Relaxed structures from a DFT study of these cases:
- an O vacancy with added H near the interface of amorphous Al2O3 on amorphous InGaZnO4
- an O vacancy near the interface of amorphous Al2O3 on amorphous InGaZnO4

They can include metastable forms and reference structures, such as a clean host or a free molecule. Learned potentials proposed many of the starting structures, and made any amorphous part.

A periodic cell (Al52Ga20HIn20O157Zn20, charge +1), relaxed in r2SCAN:
270
Lattice="11 0 0 0 11 0 0 0 25.6374" pbc="T T T"
Ga 8.406 3.749 0.155
O 7.235 9.376 0.386
In 2.57 3.847 0.466
O 5.658 7.007 0.566
Zn 3.572 0.521 0.726
Zn 6.903 0.196 0.819
O 1.289 7.742 0.888
O 9.088 5.361 0.965
Ga 5.642 5.162 1.088
In 3.602 7.42 1.091
In 9.074 8.747 1.109
O 5.732 3.159 1.163
O 3.785 5.304 1.364
In 0.065 6.076 1.361
O 0.233 0.808 1.504
O 3.268 9.725 1.528
O 9.012 2.718 1.579
Zn 10.922 2.802 1.587
O 2.969 2.151 1.69
Zn 1.381 9.637 1.758
O 0.901 4.308 2.253
O 5.627 0.271 2.367
O 8.597 10.507 2.387
Ga 5.733 2.096 2.6
O 9.481 7.362 2.712
Ga 10.215 0.189 2.913
O 6.382 5.486 2.854
Zn 8.414 5.633 2.855
O 4.285 7.652 3.077
O 0.295 9.651 3.38
Ga 2.778 2.007 3.497
Zn 8.836 2.808 3.515
O 1.021 6.678 3.502
In 4.187 9.834 3.462
O 7.14 2.006 3.77
O 4.537 2.656 3.922
Zn 4.969 4.667 4.007
Ga 1.327 4.822 3.988
Ga 10.679 7.911 3.986
O 2.785 0.294 4.078
In 7.284 10.868 4.139
O 9.313 4.513 4.227
O 10.091 1.365 4.31
Zn 2.844 7.077 4.263
In 6.019 7.284 4.329
O 1.622 2.974 4.518
O 5.933 9.346 4.466
O 3.171 5.171 4.554
Zn 1.477 10.152 4.977
O 2.852 8.796 5.086
O 7.827 6.843 5.182
O 8.704 10.014 5.454
Ga 5.603 2.389 5.556
O 6.127 4.17 5.555
Zn 0.048 3.058 5.745
O 10.665 8.131 5.768
O 6.485 0.854 5.918
O 0.829 4.985 5.871
In 8.278 4.896 5.982
O 4.951 6.81 6.12
In 9.689 0.588 6.331
In 2.735 4.06 6.414
O 4.016 2.304 6.61
In 8.65 8.211 6.628
O 9.422 2.694 6.712
O 0.785 10.792 6.697
Zn 0.28 6.567 6.807
In 3.818 8.325 6.914
Zn 2.59 0.956 7.15
O 1.344 2.613 7.277
O 4.075 10.415 7.295
Zn 5.619 5.422 7.381
O 9.429 6.285 7.416
O 1.717 7.729 7.626
In 6.322 10.827 7.674
O 7.379 4.471 7.829
O 7.041 8.843 7.844
Ga 0.784 9.345 7.89
O 3.976 4.507 8.029
O 8.45 0.452 8.07
In 8.069 2.567 8.449
O 6.05 1.888 8.602
Ga 4.375 2.722 8.565
O 10.092 9.055 8.615
In 0.313 3.095 9.022
Zn 8.52 5.532 9.029
O 4.16 8.356 9.04
O 3.273 1.199 9.132
Ga 3.838 10.251 9.197
O 5.899 6.15 9.269
O 1.913 9.801 9.351
O 10.944 1.144 9.632
O 9.428 3.786 9.589
Zn 2.26 7.642 9.59
In 6.271 8.173 9.673
O 5.652 10.428 9.804
In 9.345 10.905 9.908
O 1.833 3.943 10.065
Ga 9.996 7.898 10.137
Zn 1.635 0.505 10.215
O 8.328 7.069 10.233
O 4.6 3.425 10.39
Ga 4.714 5.298 10.363
O 0.51 6.935 10.379
Zn 6.1 1.299 10.534
O 8.055 1.482 10.546
O 3.221 6.438 10.78
Ga 2.976 3 11.257
O 9.785 9.39 11.28
In 1.317 5.383 11.616
In 9.164 2.807 11.707
O 2.211 1.421 11.761
O 3.387 9.391 11.838
O 5.906 8.521 11.944
O 5.469 5.957 12.025
Zn 7.56 6.278 11.968
Ga 4.244 7.54 11.983
O 10.947 3.728 12.116
O 5.227 1.259 12.232
O 8.148 4.526 12.387
Zn 5.017 10.36 12.373
O 2.91 4.252 12.569
O 10.163 1.149 12.815
Ga 0.983 1.309 13.115
Ga 9.825 8.943 13.073
O 8.325 7.76 13.193
Ga 2.304 9.148 13.336
O 0.579 8.271 13.401
Zn 4.41 4.938 13.459
O 3.285 7.368 13.515
Ga 5.957 2.056 13.685
O 0.658 5.581 13.668
O 7.816 2.2 13.77
Ga 6.721 8.459 13.752
Al -0.001 3.991 13.868
O 1.526 10.771 13.949
O 5.908 3.856 14.031
O 6.281 10.216 14.045
Al 7.783 4.078 14.058
O 1.02 2.648 14.352
Al 0.7 6.981 14.64
O 9.515 9.943 14.561
In 9.332 1.077 14.805
O 9.499 3.873 14.833
O 7.494 5.603 15.023
O 3.131 9.254 15.111
O 5.776 7.637 15.213
Al 3.691 7.532 15.325
O 5.351 1.468 15.373
O 4.176 5.718 15.361
O 10.247 7.239 15.577
Al 1.962 10.45 15.687
Al 6.223 10.948 15.652
Al 5.874 5.697 15.845
O 2.016 6.785 15.754
O 3.094 3.42 15.858
Al 8.694 6.485 16.028
Al 9.86 8.977 16.012
Al 1.407 2.554 16.12
Al 2.516 5.073 16.118
O 7.866 0.297 16.226
O 2.245 1.025 16.318
O 10.555 1.904 16.442
Al 4.628 2.774 16.416
O 0.72 4.284 16.431
O 8.235 8.243 16.351
O 0.47 9.681 16.401
Al 9.871 3.605 16.696
O 5.79 4.107 16.797
O 5.574 9.778 16.785
Al 6.556 8.239 16.915
O 8.113 2.796 17.214
O 8.949 5.152 17.184
O 4.008 7.707 17.273
O 6.679 6.411 17.373
Al 7.343 4.307 17.631
O 2.735 10.176 17.694
Al 7.949 1.151 17.774
Al 4.221 9.355 17.819
O 4.312 1.918 17.916
O 2.631 5.247 17.881
O 1.549 2.554 18.134
Al 0.99 9.591 18.117
Al 2.646 1.059 18.159
Al 2.787 6.916 18.309
Al 1.16 4.345 18.494
O 10.28 3.499 18.598
O 1.405 7.948 18.567
O 10.226 9.089 18.622
O 6.529 0.537 18.655
O 6.82 8.525 18.697
O 9.358 0.825 18.784
Al 10.917 1.818 18.75
O 0.887 0.216 18.888
O 0.116 5.741 18.905
Al 7.261 6.811 19.119
Al 9.492 5.039 19.347
Al 10.725 7.427 19.289
Al 5.129 1.486 19.443
O 7.538 4.701 19.352
O 8.974 6.826 19.4
O 4.62 9.366 19.596
Al 9.535 10.316 19.683
Al 6.451 9.978 19.771
O 3.399 0.85 19.897
O 3.524 6.786 19.914
O 1.901 4.281 20.273
O 6.003 6.382 20.299
O 5.995 2.8 20.395
O 8.047 10.193 20.537
O 0.466 1.928 20.557
Al 6.17 4.628 20.734
Al 4.92 7.771 20.656
Al 1.025 0.215 20.763
O 2.094 9.754 20.816
O 5.636 0.333 20.907
Al 3.007 5.472 20.966
O 0.166 7.458 21.006
Al 3.798 10.41 20.963
O 10.492 10.383 21.12
O 9.757 4.805 21.161
O 6.277 8.746 21.418
Al 1.355 3.099 21.46
O 4.422 4.56 21.564
Al 6.549 1.688 21.726
Al 1.751 8.15 21.665
O 3.715 8.337 21.92
Al 0.17 5.86 21.961
O 1.993 6.342 22.12
Al 7.649 9.551 22.121
O 8.248 2.167 22.226
Al 8.783 3.904 22.338
O 7.198 4.741 22.266
O 2.755 2.47 22.417
O 1.097 0.392 22.605
O 0.63 4.127 22.671
O 3.926 10.928 22.771
Al 4.184 3.392 22.879
Al 10.706 10.19 22.87
O 9.122 9.06 23.007
O 7.11 0.023 23.117
O 5.626 2.354 23.097
O 0.867 8.762 23.21
Al 2.571 0.923 23.285
O 10.356 6.271 23.521
O 5.155 6.385 23.457
Al 4.287 7.843 23.482
Al 6.663 5.651 23.696
Al 8.421 1.219 23.77
Al 5.388 10.788 23.771
Al 9.306 7.556 23.91
O 9.983 0.45 24.128
O 9.296 3.832 24.074
O 5.442 9.058 24.113
O 7.638 7.088 24.203
Al 0.057 4.229 24.312
O 4.095 3.483 24.646
O 3.086 7.952 24.72
Al 1.428 8.373 24.826
O 2.243 0.842 24.965
Al 5.737 2.611 25.013
O 7.529 1.907 25.138
O 6.708 4.512 25.092
O 5.217 0.776 25.237
Al 6.483 8.101 25.162
Al 0.469 0.906 25.299
O 0.441 2.717 25.265
O 1.11 5.207 25.34
O 0.649 9.958 25.444
H 10.728 9.608 25.559

A periodic cell (Al52Ga20HIn20O157Zn20, charge +1), relaxed in r2SCAN:
270
Lattice="11 0 0 0 11 0 0 0 25.6374" pbc="T T T"
O 0.437 9.938 0.036
Ga 8.323 3.643 0.096
O 7.471 9.508 0.152
H 8.648 6.115 0.405
In 2.59 3.909 0.468
O 5.75 7.125 0.614
Zn 3.546 0.551 0.712
Zn 6.886 0.174 0.781
In 9.384 8.908 0.829
O 8.996 5.373 0.927
O 1.407 7.76 0.955
O 5.769 3.182 1.15
Ga 5.685 5.236 1.083
In 3.647 7.513 1.061
O 3.831 5.381 1.289
In 0.135 6.158 1.384
O 9.073 2.826 1.549
O 0.314 0.914 1.612
Zn 10.992 2.85 1.553
O 3.322 9.787 1.568
O 3.011 2.205 1.673
Zn 1.42 9.709 1.767
O 0.898 4.38 2.269
O 8.742 10.468 2.336
O 5.72 0.272 2.367
Ga 5.804 2.11 2.584
O 9.647 7.374 2.602
O 6.413 5.511 2.857
Ga 10.287 0.217 2.963
Zn 8.419 5.865 3.13
O 4.317 7.684 3.07
O 0.381 9.692 3.433
Ga 2.829 2.032 3.479
Zn 8.884 2.865 3.474
In 4.238 9.865 3.485
O 1.09 6.705 3.559
O 7.231 1.999 3.72
O 4.601 2.659 3.906
Zn 5.024 4.67 4.021
Ga 1.361 4.851 4.008
Ga 10.75 7.957 3.966
O 2.859 0.337 4.112
In 7.36 10.867 4.074
O 9.37 4.534 4.247
Zn 2.894 7.098 4.257
In 6.013 7.308 4.329
O 10.119 1.409 4.353
O 1.669 2.997 4.495
O 5.994 9.365 4.465
O 3.224 5.182 4.565
O 7.885 6.806 5.048
Zn 1.553 10.188 5.002
O 2.913 8.816 5.101
O 8.744 10.021 5.428
Ga 5.624 2.38 5.562
O 6.186 4.151 5.554
Zn 0.075 3.028 5.708
O 10.662 8.116 5.756
O 6.532 0.855 5.879
O 0.855 4.974 5.887
In 8.319 4.84 6.016
O 5.015 6.822 6.14
In 9.699 0.598 6.343
In 2.757 4.053 6.412
O 4.044 2.301 6.608
In 8.657 8.201 6.574
O 9.451 2.727 6.744
O 0.799 10.792 6.703
Zn 0.285 6.563 6.793
In 3.838 8.315 6.929
Zn 2.616 0.954 7.152
O 1.365 2.595 7.255
O 4.102 10.415 7.292
Zn 5.642 5.421 7.401
O 9.411 6.281 7.389
O 1.725 7.726 7.62
In 6.341 10.817 7.632
O 7.051 8.82 7.795
O 7.381 4.468 7.854
Ga 0.795 9.344 7.891
O 3.997 4.505 8.023
O 8.458 0.449 8.065
In 8.075 2.564 8.471
O 6.062 1.875 8.596
Ga 4.397 2.723 8.57
O 10.105 9.058 8.618
In 0.313 3.091 8.987
Zn 8.531 5.536 9.037
O 4.172 8.355 9.043
O 3.296 1.195 9.136
Ga 3.861 10.252 9.194
O 5.907 6.155 9.283
O 1.932 9.8 9.345
O 10.959 1.137 9.603
O 9.441 3.793 9.593
Zn 2.263 7.643 9.589
In 6.293 8.179 9.659
O 5.691 10.409 9.772
In 9.361 10.905 9.905
O 1.823 3.939 10.05
Ga 10.003 7.906 10.139
Zn 1.647 0.502 10.209
O 8.333 7.079 10.229
O 4.601 3.431 10.389
Ga 4.719 5.303 10.376
O 0.511 6.933 10.371
Zn 6.117 1.265 10.528
O 8.069 1.483 10.539
O 3.221 6.441 10.778
Ga 2.97 3.002 11.244
O 9.784 9.394 11.282
In 1.308 5.378 11.61
In 9.163 2.814 11.712
O 2.206 1.425 11.756
O 3.382 9.399 11.836
O 5.901 8.526 11.945
O 5.464 5.963 12.035
Zn 7.552 6.287 11.969
Ga 4.241 7.547 11.982
O 10.945 3.73 12.122
O 5.235 1.251 12.22
O 8.139 4.532 12.381
Zn 5.004 10.359 12.4
O 2.903 4.254 12.557
O 10.154 1.147 12.809
Ga 0.975 1.313 13.11
Ga 9.814 8.95 13.077
O 8.315 7.766 13.192
Ga 2.294 9.151 13.334
O 0.567 8.277 13.398
Zn 4.394 4.941 13.463
O 3.275 7.375 13.51
Ga 5.949 2.057 13.678
O 0.649 5.588 13.661
O 7.809 2.205 13.762
Ga 6.709 8.459 13.755
Al 10.992 3.999 13.876
O 1.516 10.774 13.945
O 5.897 3.855 14.02
Al 7.769 4.084 14.053
O 6.266 10.216 14.051
O 1.007 2.648 14.349
Al 0.683 6.986 14.636
O 9.498 9.947 14.564
In 9.32 1.081 14.803
O 9.483 3.882 14.828
O 7.476 5.607 15.021
O 3.119 9.258 15.108
O 5.76 7.639 15.214
Al 3.673 7.535 15.324
O 5.334 1.472 15.365
O 4.158 5.723 15.358
O 10.229 7.244 15.572
O 1.999 6.791 15.748
Al 1.948 10.453 15.687
Al 6.203 10.953 15.656
Al 5.856 5.705 15.845
O 3.077 3.427 15.853
Al 8.677 6.49 16.026
Al 9.842 8.98 16.017
Al 1.392 2.561 16.117
Al 2.493 5.078 16.118
O 7.846 0.305 16.223
O 2.228 1.03 16.314
O 8.216 8.246 16.35
O 10.537 1.91 16.438
Al 4.609 2.779 16.411
O 0.701 4.292 16.413
O 0.454 9.682 16.396
Al 9.855 3.613 16.692
O 5.771 4.111 16.79
O 5.553 9.78 16.786
Al 6.537 8.242 16.917
O 8.095 2.806 17.21
O 8.932 5.16 17.184
O 3.986 7.705 17.274
O 6.66 6.413 17.375
Al 7.322 4.316 17.628
O 2.714 10.178 17.685
Al 7.926 1.16 17.77
Al 4.198 9.354 17.818
O 4.289 1.925 17.91
O 2.607 5.251 17.881
O 1.53 2.561 18.125
Al 0.97 9.592 18.113
Al 2.623 1.062 18.154
Al 2.768 6.918 18.32
Al 1.144 4.348 18.507
O 6.503 0.547 18.646
O 10.266 3.507 18.586
O 1.387 7.953 18.57
O 10.205 9.091 18.616
Al 10.896 1.821 18.739
O 6.795 8.528 18.697
O 9.338 0.829 18.774
O 0.868 0.217 18.881
O 0.102 5.748 18.917
Al 7.24 6.815 19.126
Al 9.474 5.044 19.34
Al 10.71 7.435 19.305
Al 5.102 1.494 19.438
O 7.512 4.708 19.35
O 8.955 6.831 19.402
O 4.59 9.368 19.596
Al 9.507 10.319 19.674
Al 6.418 9.985 19.762
O 3.372 0.854 19.888
O 3.506 6.783 19.922
O 1.888 4.281 20.281
O 5.982 6.391 20.31
O 5.963 2.807 20.398
O 0.443 1.932 20.539
O 8.014 10.204 20.52
Al 6.146 4.633 20.734
Al 4.888 7.777 20.67
Al 0.99 0.216 20.761
O 2.065 9.759 20.836
O 5.603 0.34 20.894
Al 2.979 5.484 20.985
O 0.145 7.472 21.025
Al 3.767 10.419 20.961
O 9.741 4.792 21.143
O 10.457 10.388 21.114
O 6.246 8.758 21.418
Al 1.337 3.086 21.456
O 4.4 4.574 21.582
Al 6.528 1.684 21.722
Al 1.713 8.168 21.723
O 3.691 8.342 21.936
Al 0.145 5.85 21.961
O 1.961 6.347 22.137
Al 7.621 9.565 22.106
O 8.223 2.189 22.208
Al 8.761 3.925 22.334
O 7.171 4.76 22.268
O 2.73 2.458 22.424
O 1.049 0.414 22.591
O 0.611 4.108 22.668
O 3.898 10.938 22.768
Al 4.157 3.383 22.871
Al 10.655 10.212 22.878
O 9.085 9.072 22.976
O 7.076 0.062 23.076
O 5.603 2.357 23.096
Al 2.522 0.907 23.294
O 0.814 8.811 23.268
O 10.288 6.229 23.474
O 5.101 6.42 23.516
Al 4.256 7.899 23.519
Al 8.403 1.227 23.74
Al 6.624 5.693 23.677
Al 5.366 10.813 23.757
Al 9.337 7.576 23.885
O 9.939 0.449 24.123
O 9.278 3.799 24.076
O 5.455 9.09 24.13
O 7.65 7.082 24.197
Al 0.049 4.143 24.311
O 4.067 3.474 24.641
O 3.038 8.116 24.727
Al 1.36 8.57 24.934
O 2.2 0.72 24.968
Al 5.688 2.611 25.008
O 7.504 1.927 25.112
O 6.694 4.565 25.087
O 5.199 0.789 25.235
O 0.448 2.639 25.241
Al 6.57 8.182 25.153
Al 0.428 0.796 25.378
O 1.038 5.167 25.36

A periodic cell (Al52Ga20HIn20O157Zn20, charge +3), relaxed in r2SCAN:
270
Lattice="11 0 0 0 11 0 0 0 25.6374" pbc="T T T"
H 8.999 6.733 0.102
O 7.598 9.389 0.207
O 0.224 9.955 0.403
In 2.569 3.933 0.463
O 5.803 7.203 0.544
Zn 3.421 0.565 0.682
Zn 6.458 10.711 0.833
Ga 5.692 5.311 1.008
In 3.735 7.605 0.985
O 1.504 7.81 0.985
O 5.805 3.19 1.115
O 9.135 4.427 1.246
O 3.844 5.452 1.195
In 9.389 9.073 1.206
In 0.276 6.189 1.365
Zn 10.699 3.133 1.463
O 10.775 1.211 1.626
O 2.978 2.204 1.64
O 3.376 9.802 1.566
Zn 1.525 9.62 1.925
O 0.946 4.396 2.251
O 5.638 0.265 2.414
Ga 5.976 2.082 2.527
O 9.707 7.284 2.562
O 8.832 10.32 2.742
O 6.493 5.55 2.763
Zn 8.485 5.541 2.893
O 4.45 7.728 3.039
Ga 10.348 0.29 3.155
O 7.58 1.796 3.349
Ga 2.969 2.038 3.46
O 1.182 6.722 3.54
O 0.413 9.7 3.481
In 4.304 9.884 3.531
O 4.778 2.627 3.865
Zn 5.143 4.679 3.963
Ga 1.455 4.854 3.987
Ga 10.775 7.882 3.983
O 2.87 0.335 4.079
Zn 8.93 2.774 4.085
Zn 3.017 7.111 4.218
O 9.419 4.535 4.306
In 6.148 7.351 4.329
In 7.499 10.849 4.328
O 1.814 3.021 4.45
O 3.342 5.195 4.502
O 10.252 1.392 4.623
O 6.055 9.412 4.564
Zn 1.615 10.141 5.036
O 8.007 6.964 5.106
O 3.027 8.817 5.098
O 6.416 4.129 5.378
Ga 5.688 2.453 5.611
Zn 0.263 2.879 5.7
O 10.758 8.107 5.746
O 8.841 10.155 5.793
O 6.735 1.026 5.939
O 0.939 4.967 5.855
In 8.354 5.077 6.03
O 5.123 6.802 6.13
In 2.857 4.117 6.379
O 4.133 2.355 6.58
In 8.802 8.271 6.745
Zn 0.407 6.565 6.791
O 0.99 10.757 6.759
In 9.929 0.529 6.888
In 4.006 8.35 6.921
O 9.748 2.678 7.04
Zn 2.759 0.941 7.116
O 1.556 2.592 7.208
O 4.263 10.457 7.293
O 9.531 6.291 7.426
Zn 5.702 5.545 7.528
O 1.885 7.691 7.598
In 6.49 10.876 7.71
O 7.436 4.538 7.833
O 7.064 8.829 7.84
Ga 0.941 9.281 7.912
O 4.067 4.548 8.008
O 8.463 0.477 8.421
O 10.22 8.969 8.492
O 6.088 1.935 8.599
In 8.089 2.644 8.557
Ga 4.428 2.764 8.56
In 0.279 3.111 8.779
O 4.275 8.379 9.038
O 3.353 1.228 9.111
Zn 8.583 5.618 9.065
Ga 3.953 10.284 9.197
O 10.966 1.073 9.29
O 2.046 9.812 9.349
O 5.999 6.165 9.403
O 9.518 3.917 9.637
Zn 2.381 7.684 9.592
In 6.359 8.237 9.728
O 5.725 10.478 9.866
Zn 1.647 0.574 10.049
O 1.683 3.88 10.067
Ga 10.069 8.019 10.113
O 8.405 7.159 10.253
O 4.583 3.439 10.389
O 0.6 7.065 10.4
In 9.42 0.289 10.457
Ga 4.785 5.299 10.459
Zn 6.093 1.391 10.572
O 8 1.834 10.667
O 3.269 6.432 10.773
Ga 2.928 2.987 11.187
O 9.848 9.441 11.339
In 1.383 5.452 11.542
O 2.166 1.401 11.678
In 9.269 3.187 11.688
O 3.398 9.336 11.854
Zn 7.542 6.356 11.98
Ga 4.252 7.526 12.044
O 5.926 8.495 11.969
O 5.437 5.953 12.126
O 5.199 1.251 12.252
O 10.172 1.263 12.363
O 10.819 4.367 12.387
O 7.97 4.579 12.412
Zn 5.013 10.349 12.367
O 2.857 4.235 12.501
Ga 0.935 1.245 13.019
Ga 9.838 8.848 13.114
O 8.312 7.744 13.23
Ga 2.253 9.069 13.299
Zn 4.331 4.874 13.471
O 3.202 7.333 13.534
O 0.542 8.081 13.456
Ga 5.929 2.025 13.714
O 7.8 2.199 13.832
Ga 6.712 8.454 13.799
O 1.361 10.674 13.853
O 6.263 10.21 14.049
O 5.84 3.818 14.065
Al 0.049 4.106 14.113
Al 7.715 4.081 14.087
O 0.824 2.53 14.296
O 1.203 5.398 14.378
O 9.484 9.938 14.546
In 9.225 1.031 14.812
O 9.433 3.963 14.862
Al 0.725 6.998 14.88
O 7.388 5.577 15.051
O 3.1 9.278 15.053
O 5.674 7.611 15.182
O 4.049 5.699 15.325
Al 3.693 7.559 15.327
O 5.275 1.435 15.378
Al 1.861 10.401 15.608
O 10.169 7.203 15.657
Al 6.148 10.922 15.663
O 2.948 3.354 15.781
Al 5.749 5.626 15.831
Al 2.346 5.04 15.925
Al 1.278 2.457 16.098
Al 8.59 6.438 16.062
O 2.021 6.999 16.076
Al 9.731 8.965 16.072
O 7.795 0.232 16.244
O 2.143 0.953 16.267
O 8.094 8.208 16.287
O 0.402 9.613 16.338
O 10.413 1.824 16.37
Al 4.481 2.734 16.391
O 0.553 4.142 16.469
Al 9.742 3.526 16.711
O 5.645 4.061 16.799
O 5.494 9.756 16.774
Al 6.414 8.175 16.906
O 7.992 2.761 17.19
O 8.851 5.101 17.229
O 4.064 7.681 17.281
O 6.597 6.342 17.35
Al 7.209 4.27 17.613
O 2.637 10.118 17.669
Al 7.849 1.118 17.774
O 2.532 5.164 17.76
Al 4.143 9.342 17.803
O 4.182 1.866 17.89
Al 2.601 6.889 18.007
Al 2.542 0.986 18.134
O 1.424 2.442 18.109
Al 0.892 9.552 18.055
Al 1.08 4.268 18.404
O 10.073 9.031 18.481
O 6.414 0.509 18.639
O 10.174 3.409 18.595
O 1.3 7.939 18.598
O 6.729 8.457 18.677
O 9.262 0.783 18.771
Al 10.825 1.751 18.817
O 0.042 5.691 18.827
O 0.761 0.125 18.877
Al 7.152 6.738 19.099
Al 10.599 7.371 19.229
O 7.415 4.654 19.337
Al 9.409 4.981 19.254
Al 5.004 1.434 19.417
O 8.871 6.77 19.38
O 4.545 9.344 19.556
Al 9.428 10.246 19.623
Al 6.356 9.934 19.715
O 3.296 0.794 19.881
O 3.246 6.849 19.851
O 1.863 4.14 20.176
O 5.798 6.29 20.199
O 5.887 2.728 20.376
O 7.932 10.198 20.478
O 0.389 1.791 20.592
Al 4.851 7.747 20.568
Al 6.065 4.549 20.681
O 2.042 9.645 20.715
Al 0.916 0.048 20.752
Al 2.965 5.345 20.834
O 5.517 0.261 20.909
O 0.153 7.406 20.927
O 9.725 4.731 21.04
Al 1.954 7.856 21.029
Al 3.718 10.36 20.953
O 10.375 10.242 21.074
O 6.218 8.665 21.339
Al 1.317 2.988 21.406
O 4.338 4.467 21.564
Al 6.492 1.609 21.678
Al 0.176 5.758 21.825
O 3.697 8.326 21.828
O 1.976 6.24 21.97
O 8.166 2.183 22.14
Al 7.525 9.537 22.054
Al 8.701 3.923 22.207
O 7.094 4.741 22.19
O 2.641 2.316 22.447
O 0.996 0.123 22.589
O 0.634 4.045 22.59
O 3.792 10.857 22.801
Al 4.077 3.256 22.853
O 8.931 9.056 22.938
Al 10.491 10.118 22.874
O 7.052 0.082 23.029
O 5.511 2.189 23.09
Al 2.378 0.776 23.326
O 10.325 6.052 23.342
Al 6.602 5.779 23.546
O 5.087 6.55 23.506
Al 4.216 8.026 23.463
Al 8.363 1.256 23.691
Al 9.602 7.576 23.718
O 0.183 8.655 23.719
Al 5.33 10.897 23.672
O 9.225 3.833 23.929
O 7.739 7.067 24.04
O 9.867 0.441 24.134
O 5.517 9.163 24.091
Al 10.989 4.291 24.189
O 4.027 3.391 24.63
O 2.979 8.344 24.657
O 1.959 0.601 25.012
O 7.501 2.053 25.049
Al 5.634 2.544 25.022
O 6.625 4.703 25.013
Al 6.669 8.139 24.988
Al 1.294 8.701 25.046
O 0.269 2.722 25.226
O 5.168 0.728 25.263
O 1.054 5.194 25.314
Al 0.195 0.881 25.46
Ga 8.189 3.761 25.459
O 9.744 7.338 25.599
